Relaxed structures from a DFT study of a vacancy of In beside a vacancy of Se in free-standing monolayer InSe

They can include metastable forms and reference structures, such as a clean host or a free molecule. Learned potentials proposed many of the starting structures, and made any amorphous part.

A slab (71 In and 71 Se atoms, charge +2, net moment 1 μB), relaxed in r2SCAN+rVV10:
142
Lattice="24.0428 0 0 -12.0214 20.8217 0 0 0 21" pbc="T T F"
Se 12.023 16.092 7.636
Se -7.96 16.132 7.712
Se 7.962 16.132 7.713
Se 4.009 2.344 7.834
Se 20.036 2.344 7.841
Se -5.986 12.683 7.847
Se 5.987 12.683 7.847
Se 10.004 12.686 7.828
Se 14.04 12.686 7.828
Se -3.978 16.162 7.824
Se 0 16.17 7.844
Se 3.978 16.162 7.823
Se -5.981 19.638 7.8
Se 5.982 19.638 7.808
Se -1.993 19.656 7.84
Se 1.993 19.656 7.84
Se 8.015 2.318 7.868
Se 12.022 2.313 7.862
Se 16.029 2.318 7.868
Se -1.97 5.752 7.925
Se 1.971 5.753 7.923
Se 5.996 5.781 7.919
Se 10.013 5.783 7.878
Se 14.03 5.784 7.878
Se 18.047 5.781 7.919
Se -3.989 9.217 7.913
Se 0 9.211 7.935
Se 3.99 9.217 7.912
Se 8.005 9.235 7.871
Se 12.022 9.239 7.861
Se 16.039 9.235 7.872
Se -1.991 12.688 7.868
Se 1.992 12.688 7.868
Se -10.192 19.676 8.082
Se 10.198 19.675 8.085
Se 0.002 1.966 8.624
In 10.017 17.181 8.949
In 14.029 17.182 8.95
In -6.008 17.299 9.05
In -8 20.793 8.983
In 8.006 20.792 8.982
In 10.03 3.474 9.146
In 14.013 3.474 9.146
In 10.017 10.393 9.135
In 14.026 10.393 9.135
In -7.999 13.858 9.083
In -3.996 13.858 9.125
In 0 13.868 9.142
In 3.997 13.857 9.124
In 8.001 13.857 9.083
In 12.022 13.858 9.06
In -1.995 17.337 9.115
In 1.995 17.337 9.115
In 6.008 17.295 9.051
In -3.988 20.81 9.109
In 0 20.817 9.131
In 3.985 20.812 9.111
In 2.065 3.465 9.167
In 6.032 3.463 9.158
In 18.01 3.465 9.161
In 21.983 3.465 9.171
In -3.999 6.926 9.198
In 0.001 6.932 9.233
In 4 6.926 9.198
In 8.027 6.944 9.168
In 12.021 6.941 9.153
In 16.017 6.944 9.169
In -2.003 10.406 9.184
In 2.004 10.406 9.183
In 6.013 10.393 9.155
In 18.031 10.394 9.156
In 12.028 20.419 9.963
In 10.06 17.316 11.72
In 13.984 17.317 11.72
In 4.046 0.071 11.785
In 20 0.07 11.79
In -6.028 17.339 11.841
In 6.027 17.335 11.842
In 12.02 0 11.92
In 10.043 3.484 11.932
In 13.999 3.484 11.932
In 2.505 3.771 11.886
In 21.541 3.771 11.889
In 12.021 6.96 11.942
In 6.041 10.446 11.942
In 10.027 10.432 11.921
In 14.016 10.432 11.921
In 18.003 10.447 11.942
In -8.033 13.93 11.876
In -4.012 13.889 11.91
In 0 13.89 11.93
In 4.011 13.888 11.91
In 8.034 13.929 11.877
In 12.022 13.929 11.856
In -2.002 17.349 11.901
In 2.001 17.349 11.901
In -3.994 20.817 11.898
In 3.99 20.819 11.899
In 6.093 3.483 11.957
In 17.948 3.486 11.959
In -4.043 7.007 12
In 0.001 6.954 12.021
In 4.043 7.006 12
In 8.042 6.968 11.955
In 16.001 6.969 11.956
In -2.005 10.437 11.968
In 2.005 10.437 11.968
Se -10.4 19.953 12.212
Se 10.401 19.953 12.211
Se -8.079 16.288 13.12
Se 8.08 16.288 13.12
Se 12.022 16.275 13.124
Se -6.074 19.669 13.1
Se 6.072 19.668 13.095
Se 8.046 2.291 13.214
Se 12.021 2.304 13.215
Se 15.995 2.293 13.215
Se 6.032 5.789 13.238
Se 10.027 5.785 13.225
Se 14.016 5.786 13.225
Se 18.011 5.791 13.241
Se 8.031 9.281 13.224
Se 12.021 9.278 13.211
Se 16.013 9.281 13.224
Se -6.042 12.778 13.185
Se -2.012 12.754 13.22
Se 2.012 12.754 13.22
Se 6.043 12.778 13.184
Se 10.032 12.775 13.152
Se 14.012 12.775 13.152
Se -4.037 16.221 13.158
Se 0 16.208 13.192
Se 4.036 16.22 13.159
Se -2.014 19.66 13.187
Se 2.012 19.659 13.188
Se 4.07 2.268 13.278
Se 19.972 2.269 13.278
Se -4.027 9.302 13.251
Se 0 9.271 13.259
Se 4.028 9.302 13.251
Se -2.015 5.828 13.364
Se 2.016 5.826 13.363

A slab (71 In and 71 Se atoms, net moment 1 μB), relaxed in r2SCAN+rVV10:
142
Lattice="24.0428 0 0 -12.0214 20.8217 0 0 0 21" pbc="T T F"
Se 5.867 19.626 7.609
Se 20.02 2.41 7.723
Se 7.927 16.079 7.658
Se 9.937 19.589 7.695
Se 12.119 16.123 7.768
Se 3.946 16.159 7.81
Se 11.981 2.321 7.939
Se 16.009 2.334 7.872
Se -1.981 5.796 7.922
Se 14.011 5.782 7.928
Se 18.026 5.812 7.899
Se -0.006 9.239 7.942
Se 7.992 9.21 7.934
Se 12.018 9.228 7.927
Se 16.029 9.246 7.925
Se -4 9.253 7.932
Se -6.004 12.716 7.932
Se -2.018 12.726 7.93
Se 1.975 12.699 7.9
Se 5.977 12.657 7.871
Se 10.018 12.678 7.872
Se 14.05 12.693 7.916
Se -0.045 16.191 7.899
Se 1.935 19.671 7.861
Se 3.952 2.245 8.044
Se 7.95 2.301 8.01
Se 1.948 5.701 8.034
Se 5.971 5.741 7.988
Se 9.988 5.761 7.963
Se 3.973 9.193 7.957
Se -8.012 16.196 7.951
Se -4.045 16.209 7.972
Se -6.103 19.66 8.003
Se -2.065 19.673 7.952
Se -0.075 2.044 8.181
Se -10.177 19.653 8.328
In 19.885 -0.002 8.808
In 9.974 17.199 8.849
In 5.999 17.347 8.965
In 18.039 3.474 9.123
In 21.983 3.463 9.143
In 3.994 13.87 9.13
In 7.99 13.852 9.093
In 12.021 13.864 9.132
In 1.982 17.35 9.126
In 3.99 20.798 9.07
In 9.982 3.452 9.248
In 14.01 3.462 9.189
In 7.986 6.914 9.239
In 12.005 6.924 9.216
In 16.02 6.938 9.198
In 20.034 6.937 9.191
In -2.005 10.419 9.21
In 1.991 10.408 9.212
In 5.989 10.374 9.2
In 10.005 10.385 9.184
In 14.022 10.393 9.201
In 18.03 10.406 9.205
In -8.008 13.875 9.209
In -4.017 13.884 9.221
In -0.009 13.886 9.187
In -2.022 17.354 9.217
In -0.037 20.819 9.195
In 1.931 3.363 9.271
In 5.951 3.445 9.3
In 3.975 6.896 9.263
In -0.025 6.956 9.267
In 14.003 17.195 9.33
In -6.045 17.35 9.284
In -4.072 20.793 9.264
In 11.667 20.532 9.433
In -8.02 20.801 9.439
In 20.142 0.098 11.55
In 10.165 17.376 11.605
In 6.092 17.412 11.754
In -1.684 3.517 11.947
In 18.168 3.461 11.913
In 4.045 13.925 11.912
In 12.029 13.927 11.923
In 8.063 13.965 11.882
In 2.047 17.376 11.909
Se 10.67 20.084 11.869
In 4.128 20.818 11.859
In 12.063 0.004 11.977
In 9.989 3.457 12.034
In 14.064 3.458 11.974
In -3.98 6.928 11.978
In 3.997 6.941 12.048
In 7.998 6.933 12.026
In 12.021 6.929 12.002
In 16.044 6.927 11.982
In -6.001 10.406 11.989
In -1.996 10.444 11.996
In 6.026 10.44 11.984
In 10.016 10.417 11.968
In 14.025 10.412 11.985
In 2.019 10.454 11.997
In -7.999 13.897 11.997
In -4.003 13.896 12.005
In 0.022 13.911 11.973
In -1.981 17.368 12.002
In 1.708 3.476 12.083
In 5.888 3.46 12.087
In -0.006 7.016 12.052
In -9.984 17.415 12.106
In -6.024 17.373 12.077
In -4.025 20.804 12.052
In -8.083 20.781 12.207
Se 8.142 16.369 13.027
Se 6.253 19.721 13.022
Se 20.267 2.26 13.059
Se 4.123 16.275 13.117
Se 16.139 2.293 13.16
Se 18.066 5.748 13.231
Se 14.004 12.744 13.228
Se 2.056 12.787 13.234
Se 6.065 12.803 13.185
Se 10.015 12.762 13.185
Se 0.067 16.23 13.235
Se 11.934 16.248 13.186
Se -10.139 19.703 13.219
Se 2.121 19.691 13.175
Se 7.96 2.317 13.303
Se 12.051 2.314 13.259
Se 3.801 2.372 13.331
Se -1.981 5.783 13.293
Se 1.96 5.807 13.322
Se 5.994 5.796 13.329
Se 10.016 5.783 13.291
Se 14.044 5.767 13.258
Se -3.988 9.243 13.256
Se 16.034 9.243 13.257
Se 0.013 9.329 13.302
Se 4.016 9.29 13.274
Se 8.016 9.271 13.264
Se 12.015 9.257 13.256
Se -5.999 12.71 13.269
Se -1.977 12.756 13.265
Se -7.993 16.155 13.338
Se -3.974 16.202 13.286
Se -1.952 19.681 13.275
Se -5.974 19.663 13.391

A slab (71 In and 71 Se atoms, net moment 1 μB), relaxed in r2SCAN+rVV10:
142
Lattice="24.0428 0 0 -12.0214 20.8217 0 0 0 21" pbc="T T F"
Se 12.021 16.093 7.647
Se -7.954 16.131 7.711
Se 7.953 16.131 7.711
Se -5.983 19.645 7.714
Se 5.982 19.645 7.714
Se 3.957 2.364 7.842
Se 20.084 2.364 7.841
Se -3.99 16.183 7.844
Se 3.989 16.183 7.844
Se 7.982 2.328 7.906
Se 12.021 2.331 7.894
Se 16.06 2.328 7.907
Se 5.982 5.787 7.927
Se 10.006 5.781 7.912
Se 14.036 5.781 7.912
Se 18.059 5.787 7.927
Se -3.978 9.215 7.937
Se 3.977 9.215 7.937
Se 7.997 9.231 7.897
Se 12.021 9.234 7.89
Se 16.045 9.231 7.898
Se -5.984 12.681 7.864
Se -1.992 12.704 7.888
Se 1.992 12.705 7.888
Se 5.983 12.681 7.864
Se 10 12.684 7.851
Se 14.042 12.684 7.851
Se 0 16.189 7.856
Se -2.002 19.679 7.859
Se 2.001 19.679 7.86
Se -1.948 5.729 8.001
Se 1.947 5.729 8
Se 0 9.222 7.953
Se -10.169 19.663 8.101
Se 10.168 19.663 8.102
Se -0.001 1.891 8.489
In 10.007 17.188 8.969
In 14.035 17.188 8.968
In -6.03 17.359 9.046
In 6.029 17.359 9.047
In -7.965 20.806 9.006
In 7.964 20.806 9.007
In 12.021 0.006 9.147
In -7.995 13.877 9.094
In -4.003 13.878 9.135
In 4.002 13.878 9.136
In 7.994 13.877 9.094
In 12.021 13.875 9.073
In -2.001 17.358 9.124
In 2 17.358 9.124
In -4.047 20.796 9.111
In 4.046 20.796 9.112
In 5.961 3.46 9.18
In 10.005 3.464 9.178
In 14.037 3.464 9.178
In 18.081 3.46 9.18
In -3.982 6.91 9.226
In 3.981 6.91 9.226
In 8.001 6.931 9.191
In 12.021 6.93 9.18
In 16.041 6.931 9.192
In -5.999 10.39 9.175
In -1.996 10.414 9.204
In 1.996 10.414 9.204
In 5.998 10.39 9.175
In 10.01 10.393 9.155
In 14.032 10.393 9.155
In 0 13.889 9.156
In 1.996 3.403 9.256
In 22.044 3.403 9.258
In 0 6.949 9.299
In 12.021 20.423 9.984
In 10.058 17.338 11.732
In 13.984 17.338 11.731
In 4.028 0.089 11.754
In 20.015 0.089 11.755
In -6.059 17.408 11.841
In 6.058 17.408 11.842
In 12.021 0.016 11.931
In 10.017 10.426 11.938
In 14.024 10.426 11.938
In -8.03 13.949 11.886
In -4.023 13.921 11.918
In 0 13.921 11.942
In 4.023 13.921 11.918
In 8.029 13.95 11.886
In 12.021 13.946 11.866
In -2.012 17.382 11.907
In 2.011 17.382 11.907
In -4.072 20.818 11.904
In 4.071 20.818 11.905
In 5.89 3.479 11.972
In 9.989 3.468 11.963
In 14.053 3.468 11.963
In 18.153 3.479 11.972
In -3.988 6.949 12.014
In 3.987 6.949 12.014
In 8.002 6.945 11.977
In 12.021 6.942 11.967
In 16.04 6.945 11.977
In -6.018 10.437 11.96
In 6.017 10.437 11.959
In -2.009 10.462 11.988
In 2.008 10.462 11.988
In -1.726 3.53 12.063
In 1.729 3.532 12.061
In 0 7.025 12.086
Se -10.379 19.936 12.246
Se 10.378 19.936 12.247
Se -8.072 16.292 13.132
Se -4.059 16.257 13.146
Se 4.058 16.257 13.146
Se 8.071 16.292 13.132
Se 12.021 16.27 13.136
Se 3.832 2.306 13.195
Se 7.941 2.307 13.187
Se 12.021 2.321 13.22
Se 16.101 2.308 13.187
Se 20.211 2.307 13.195
Se 10.011 5.783 13.24
Se 14.031 5.783 13.24
Se 8.018 9.273 13.232
Se 12.021 9.272 13.22
Se 16.024 9.273 13.233
Se -6.04 12.78 13.188
Se -2.02 12.794 13.226
Se 2.019 12.794 13.226
Se 6.039 12.78 13.188
Se 10.027 12.774 13.153
Se 14.015 12.774 13.153
Se -0.001 16.245 13.196
Se -6.112 19.693 13.164
Se -2.036 19.695 13.178
Se 2.035 19.695 13.179
Se 6.111 19.693 13.165
Se 5.997 5.784 13.262
Se 18.045 5.784 13.262
Se -4.012 9.29 13.253
Se 4.011 9.29 13.253
Se 0 9.356 13.304
Se -1.985 5.832 13.352
Se 1.984 5.832 13.353

A slab (71 In and 71 Se atoms, charge +1), relaxed in r2SCAN+rVV10:
142
Lattice="24.0428 0 0 -12.0214 20.8217 0 0 0 21" pbc="T T F"
Se 12.021 16.13 7.67
Se -7.971 16.156 7.713
Se 7.972 16.157 7.716
Se -5.988 19.639 7.719
Se 5.99 19.639 7.723
Se 4.007 2.341 7.768
Se 12.021 2.315 7.839
Se 20.039 2.34 7.775
Se -5.995 12.695 7.844
Se 5.995 12.696 7.844
Se 10.006 12.707 7.835
Se 14.036 12.706 7.835
Se -3.995 16.175 7.824
Se 0 16.173 7.829
Se 3.995 16.175 7.826
Se -1.999 19.66 7.829
Se 2 19.66 7.83
Se 8.008 2.312 7.858
Se 16.036 2.312 7.862
Se -1.971 5.745 7.915
Se 1.973 5.751 7.906
Se 5.997 5.786 7.905
Se 10.013 5.786 7.861
Se 14.029 5.786 7.862
Se 18.045 5.785 7.905
Se -3.992 9.225 7.899
Se -0.001 9.214 7.923
Se 3.992 9.225 7.898
Se 8.007 9.244 7.86
Se 16.035 9.244 7.861
Se 12.021 9.25 7.854
Se -1.995 12.696 7.86
Se 1.995 12.696 7.86
Se -10.197 19.705 8.157
Se 10.196 19.707 8.162
Se 0.003 1.943 8.689
In 10.009 17.21 9
In 14.035 17.209 8.996
In -6.024 17.345 9.045
In 6.025 17.345 9.049
In -7.96 20.812 9.003
In 7.958 20.813 9.012
In 2.081 3.446 9.136
In 6.001 3.449 9.127
In 18.042 3.449 9.13
In 21.966 3.441 9.148
In 10.024 3.469 9.124
In 14.018 3.468 9.125
In 12.021 6.944 9.136
In 6.015 10.403 9.144
In 10.016 10.409 9.127
In 14.026 10.409 9.127
In 18.028 10.402 9.144
In -8.002 13.89 9.082
In -4.002 13.871 9.116
In 0 13.875 9.13
In 4.002 13.871 9.116
In 8.002 13.891 9.084
In 12.021 13.893 9.07
In -1.998 17.341 9.099
In 1.998 17.342 9.101
In -4.029 20.788 9.084
In 0 20.819 9.11
In 4.029 20.787 9.087
In -3.999 6.927 9.179
In 0.002 6.924 9.211
In 3.998 6.928 9.18
In 8.025 6.948 9.151
In 16.017 6.947 9.151
In -2.005 10.411 9.171
In 2.004 10.41 9.169
In 12.021 20.395 10.095
In 4.071 0.06 11.756
In 19.971 0.057 11.765
In 10.049 17.347 11.766
In 13.993 17.342 11.762
In -6.04 17.373 11.839
In 6.038 17.373 11.843
In 12.02 0 11.894
In 6.069 3.463 11.93
In 10.038 3.477 11.908
In 14.002 3.476 11.908
In 17.968 3.465 11.933
In 2.541 3.746 11.853
In 21.497 3.743 11.862
In 8.04 6.967 11.935
In 12.021 6.96 11.924
In 16.002 6.967 11.936
In 6.04 10.449 11.929
In 10.025 10.442 11.911
In 14.017 10.442 11.911
In 18.003 10.449 11.93
In -4.014 13.896 11.9
In -0.001 13.893 11.917
In 4.013 13.895 11.9
In -8.032 13.952 11.876
In 8.031 13.952 11.878
In 12.021 13.956 11.864
In -2.004 17.352 11.883
In 2.003 17.352 11.885
In -4.035 20.791 11.877
In 4.033 20.791 11.88
In 0.001 6.939 11.997
In -4.042 7.003 11.979
In 4.038 7.001 11.981
In -2.006 10.435 11.954
In 2.004 10.434 11.953
Se -10.35 19.951 12.311
Se 10.348 19.954 12.318
Se 10.028 12.779 13.145
Se 14.015 12.779 13.145
Se -4.039 16.226 13.137
Se 4.037 16.225 13.139
Se -8.059 16.286 13.143
Se 8.059 16.286 13.144
Se 8.04 2.285 13.175
Se 12.02 2.305 13.192
Se 15.999 2.284 13.177
Se 6.032 5.783 13.208
Se 10.026 5.782 13.202
Se 14.016 5.782 13.202
Se 18.009 5.785 13.21
Se -4.027 9.298 13.235
Se 0 9.261 13.237
Se 4.026 9.298 13.233
Se 8.03 9.279 13.209
Se 12.021 9.278 13.193
Se 16.012 9.279 13.208
Se -6.041 12.776 13.173
Se -2.012 12.753 13.205
Se 2.011 12.752 13.204
Se 6.039 12.776 13.174
Se -0.001 16.211 13.177
Se 12.021 16.277 13.151
Se -6.072 19.668 13.151
Se -2.018 19.666 13.157
Se 2.015 19.666 13.159
Se 6.067 19.667 13.157
Se 4.076 2.26 13.287
Se 19.961 2.261 13.293
Se -2.017 5.811 13.329
Se 2.016 5.809 13.33

A slab (71 In and 71 Se atoms, charge +1), relaxed in r2SCAN+rVV10:
142
Lattice="24.0428 0 0 -12.0214 20.8217 0 0 0 21" pbc="T T F"
Se 19.947 2.381 7.597
Se 7.931 16.096 7.623
Se 5.865 19.614 7.572
Se 12.102 16.149 7.731
Se 9.971 19.627 7.735
Se 11.966 2.307 7.845
Se 15.967 2.317 7.782
Se -2.006 5.825 7.795
Se 13.995 5.789 7.841
Se 18.004 5.816 7.836
Se 1.969 12.682 7.844
Se 5.975 12.663 7.82
Se 10.013 12.697 7.822
Se 3.94 16.146 7.758
Se -0.052 16.171 7.836
Se 1.921 19.649 7.791
Se 7.957 2.29 7.939
Se 5.977 5.744 7.944
Se 9.985 5.768 7.883
Se -0.011 9.22 7.894
Se 3.976 9.191 7.902
Se 7.993 9.222 7.869
Se 12.009 9.246 7.858
Se -4.021 9.262 7.865
Se 16.012 9.262 7.851
Se -6.021 12.726 7.874
Se -2.025 12.71 7.867
Se 14.037 12.715 7.863
Se -8.023 16.21 7.89
Se -4.052 16.197 7.911
Se -6.105 19.654 7.943
Se -2.07 19.655 7.884
Se 3.969 2.247 7.968
Se 1.966 5.693 7.96
Se -0.085 2.049 8.347
Se -10.199 19.691 8.353
In 19.869 0 8.767
In 9.966 17.205 8.84
In 21.884 3.494 8.946
In 5.984 17.331 8.926
In 17.982 3.465 9.023
In 7.984 13.86 9.048
In 3.964 20.787 9.001
In 13.977 3.469 9.096
In 11.997 6.94 9.139
In 15.987 6.956 9.12
In 20.012 6.951 9.109
In -2.018 10.412 9.148
In 5.995 10.381 9.143
In 10.003 10.402 9.126
In 14.008 10.412 9.138
In 18.005 10.417 9.14
In -0.017 13.869 9.129
In 3.984 13.858 9.081
In 12.012 13.883 9.089
In 1.969 17.332 9.066
In -0.046 20.812 9.12
In 1.991 3.389 9.212
In 5.975 3.441 9.231
In 9.989 3.459 9.162
In -0.03 6.924 9.169
In 3.986 6.906 9.209
In 8.003 6.931 9.175
In 1.991 10.399 9.159
In -8.019 13.891 9.156
In -4.022 13.874 9.161
In -6.047 17.34 9.224
In -2.026 17.337 9.155
In -4.066 20.782 9.197
In 14.001 17.193 9.286
In -7.992 20.816 9.389
In 11.666 20.486 9.557
In 20.048 0.069 11.519
In 10.128 17.359 11.604
In 21.527 3.754 11.686
In 6.058 17.375 11.716
In 17.975 3.455 11.826
In 8.049 13.961 11.839
In 2.026 17.347 11.85
In 4.071 20.793 11.792
In 10.035 3.469 11.946
In 14.005 3.47 11.88
In 2.456 3.644 11.946
In 12.015 6.952 11.926
In 15.997 6.956 11.904
In 20.002 6.985 11.911
In -1.999 10.418 11.933
In 2.009 10.426 11.942
In 6.037 10.448 11.928
In 10.018 10.438 11.911
In 14.01 10.434 11.923
In 18.008 10.425 11.925
In -8.013 13.917 11.946
In -4.002 13.872 11.946
In 0.012 13.883 11.915
In 4.024 13.897 11.864
In 12.022 13.949 11.882
In -1.981 17.34 11.939
Se 10.562 20.076 11.938
In 0.031 20.814 11.903
In 6.064 3.462 12.029
In -0.004 6.934 11.952
In 4.044 6.985 12.003
In 8.032 6.962 11.96
In -6.011 17.345 12.019
In -3.997 20.779 11.986
In -9.988 17.429 12.058
In -7.998 20.766 12.156
Se 8.108 16.354 13.01
Se 6.179 19.693 12.982
Se -10.162 19.787 13.046
Se 20.015 2.224 13.097
Se 16.033 2.273 13.105
Se 18.021 5.75 13.138
Se 6.053 12.797 13.142
Se 10.011 12.775 13.14
Se 4.09 16.244 13.075
Se 2.087 19.664 13.117
Se 12.046 2.3 13.196
Se -2.022 5.759 13.24
Se 10.029 5.785 13.222
Se 14.023 5.769 13.184
Se 0.001 9.241 13.215
Se -4.015 9.255 13.203
Se 4.024 9.299 13.235
Se 8.024 9.285 13.214
Se 12.011 9.268 13.196
Se 16.013 9.254 13.199
Se -6.013 12.717 13.214
Se -1.981 12.718 13.211
Se 2.035 12.749 13.186
Se 13.997 12.758 13.179
Se -3.969 16.175 13.23
Se 0.054 16.197 13.181
Se 11.938 16.268 13.16
Se -1.942 19.654 13.214
Se 8.058 2.293 13.256
Se 1.991 5.805 13.308
Se 6.034 5.804 13.265
Se -7.999 16.176 13.296
Se -5.93 19.63 13.349
Se 4.078 2.321 13.428

A slab (71 In and 71 Se atoms, charge +2, net moment 1 μB), relaxed in HSE06:
142
Lattice="24.2335 0 0 -12.1167 20.9868 0 0 0 21" pbc="T T F"
Se 4.139 2.416 7.596
Se -7.977 16.219 7.615
Se -5.896 19.776 7.581
Se 12.06 16.254 7.693
Se -10.014 19.781 7.683
Se 8.145 2.346 7.795
Se 2.018 5.889 7.817
Se -6.015 12.761 7.835
Se 14.149 12.79 7.823
Se -3.963 16.275 7.772
Se -1.932 19.811 7.812
Se 12.174 2.332 7.876
Se 10.128 5.844 7.86
Se 14.171 5.821 7.915
Se 6.084 5.873 7.852
Se -4.007 9.259 7.943
Se 0.008 9.295 7.93
Se 4.048 9.342 7.889
Se 8.09 9.34 7.868
Se 12.13 9.321 7.873
Se 16.181 9.295 7.895
Se -1.984 12.782 7.871
Se 2.035 12.812 7.894
Se 6.058 12.827 7.892
Se 10.084 12.811 7.862
Se 0.055 16.305 7.867
Se 4.069 16.325 7.924
Se 8.068 16.322 7.88
Se 2.091 19.817 7.914
Se 16.213 2.323 7.968
Se -1.981 5.743 8.01
Se 18.214 5.789 7.985
Se 20.25 2.277 8.128
Se 6.168 19.823 8.12
Se 10.343 19.837 8.334
Se 0.103 2.093 8.381
In 4.225 0.014 8.73
In 14.207 17.343 8.783
In 2.21 3.547 8.938
In -6.021 17.469 8.911
In 6.119 3.507 9.014
In -8.043 13.967 9.03
In -3.986 20.967 8.996
In 10.142 3.509 9.097
In 4.066 7.015 9.113
In 8.119 7.017 9.119
In 12.135 7.003 9.141
In -6.044 10.469 9.149
In 6.083 10.497 9.14
In 10.113 10.49 9.129
In 14.15 10.483 9.121
In -4.015 13.971 9.081
In 0.013 13.981 9.136
In 8.084 13.978 9.139
In 12.133 13.973 9.06
In -1.987 17.475 9.069
In 0.039 20.985 9.126
In 16.159 0.006 9.233
In 14.153 3.502 9.175
In -4.022 6.968 9.238
In 0.037 6.991 9.191
In 16.163 6.996 9.188
In -2.008 10.486 9.173
In 2.034 10.496 9.158
In 4.044 13.979 9.161
In 10.142 17.303 9.177
In 6.081 17.41 9.232
In 2.037 17.479 9.166
In -1.95 3.457 9.269
In 18.163 3.5 9.28
In 8.187 20.942 9.361
In -11.669 20.667 9.496
In 4.038 0.09 11.499
In 14.039 17.488 11.558
In 2.556 3.806 11.693
In -6.112 17.516 11.715
In 6.123 3.489 11.834
In -8.114 14.068 11.836
In -4.109 20.967 11.8
In 10.103 3.505 11.896
In 4.08 7.047 11.932
In 8.105 7.011 11.919
In 12.11 7.014 11.944
In 6.08 10.5 11.941
In 10.108 10.507 11.931
In 14.127 10.523 11.922
In 18.14 10.54 11.949
In -4.064 14.012 11.88
In -0.023 13.991 11.937
In 8.073 13.99 11.945
In 12.117 14.038 11.869
In -2.058 17.487 11.867
Se -10.625 20.215 11.884
In -0.06 20.982 11.926
In 16.043 0.007 12.023
In 14.089 3.514 11.978
In 21.787 3.731 12.005
In 0.011 6.998 11.993
In 16.122 7.034 11.991
In 20.143 7.058 12.049
In -2.029 10.515 11.972
In 2.013 10.498 11.957
In 4.019 13.969 11.964
In 6.027 17.41 12.03
In 10.047 17.449 11.967
In 1.98 17.475 11.967
In 18.047 3.541 12.082
In 7.968 20.965 12.295
Se 10.229 19.942 12.72
Se -8.189 16.485 12.976
Se -6.242 19.856 12.954
Se 4.062 2.244 13.077
Se 8.066 2.294 13.101
Se 6.068 5.795 13.134
Se -6.112 12.907 13.136
Se 14.137 12.886 13.123
Se -4.138 16.377 13.067
Se 12.189 16.41 13.098
Se -2.122 19.821 13.116
Se 12.072 2.321 13.197
Se 2.049 5.808 13.245
Se 10.092 5.818 13.182
Se 14.112 5.843 13.228
Se -0.004 9.322 13.227
Se 4.048 9.331 13.206
Se 8.092 9.328 13.193
Se 12.122 9.348 13.192
Se -4.066 9.387 13.246
Se 16.135 9.373 13.217
Se 1.989 12.818 13.214
Se 6.058 12.819 13.206
Se -2.062 12.856 13.189
Se 10.128 12.857 13.161
Se -0.068 16.326 13.18
Se 3.981 16.289 13.249
Se 1.922 19.803 13.239
Se 16.074 2.33 13.304
Se 18.136 5.875 13.302
Se 8.072 16.295 13.272
Se 5.914 19.763 13.297
Se 20.095 2.373 13.419
Se -2.017 5.886 13.356
